Relaxed crystal structures

CoCrTeO6 (P21212), relaxed in r2SCAN+U+rVV10:
{"group": "P2_12_12", "cell": {"a": 4.882, "b": 5.174, "c": 8.783}, "sites": [["Co", "2a", 0, 0, 0.0296], ["Cr", "2b", 0, 0.5, 0.6864], ["Te", "2b", 0, 0.5, 0.2504], ["O", "4c", 0.1525, 0.7, 0.578], ["O", "4c", 0.2155, 0.3247, 0.1052], ["O", "4c", 0.2563, 0.8277, 0.2129]]}

CoWTeO6 (P21212), relaxed in r2SCAN+U+rVV10:
{"group": "P2_12_12", "cell": {"a": 5.071, "b": 5.213, "c": 8.72}, "sites": [["Co", "2a", 0, 0, 0.0214], ["W", "2b", 0, 0.5, 0.6922], ["Te", "2b", 0, 0.5, 0.2528], ["O", "4c", 0.1613, 0.7106, 0.571], ["O", "4c", 0.2192, 0.3162, 0.1114], ["O", "4c", 0.2464, 0.8117, 0.2025]]}

CoMoSeO6 (P21212), relaxed in r2SCAN+U+rVV10:
{"group": "P2_12_12", "cell": {"a": 4.942, "b": 5.094, "c": 8.712}, "sites": [["Co", "2a", 0, 0, 0.0267], ["Mo", "2b", 0, 0.5, 0.6807], ["Se", "2b", 0, 0.5, 0.2333], ["O", "4c", 0.1692, 0.7147, 0.5661], ["O", "4c", 0.2075, 0.3279, 0.1095], ["O", "4c", 0.2469, 0.8079, 0.2047]]}

CoMoSeO6 (P21), relaxed in r2SCAN+U+rVV10:
{"group": "P2_1", "cell": {"a": 8.693, "b": 4.955, "c": 5.104, "beta": 88.93}, "sites": [["Co", "2a", 0.0262, 0, 0.7571], ["Mo", "2a", 0.6795, -0.001, 0.2527], ["Se", "2a", 0.2334, 0.0065, 0.2577], ["O", "2a", 0.5651, 0.1775, 0.4649], ["O", "2a", 0.5652, 0.8413, 0.0336], ["O", "2a", 0.1136, 0.209, 0.0754], ["O", "2a", 0.1051, 0.7959, 0.4186], ["O", "2a", 0.209, 0.2385, 0.5499], ["O", "2a", 0.1998, 0.7417, 0.93]]}

CdMoTeO6 (P-421m), relaxed in r2SCAN+U+rVV10:
{"group": "P-42_1m", "cell": {"a": 5.261, "c": 8.992}, "sites": [["Cd", "2a", 0, 0, 0], ["Mo", "2c", 0, 0.5, 0.3156], ["Te", "2c", 0, 0.5, 0.7383], ["O", "4e", 0.1823, 0.6823, 0.432], ["O", "4e", 0.2822, 0.7822, 0.7869], ["O", "4e", 0.3058, 0.8058, 0.1259]]}
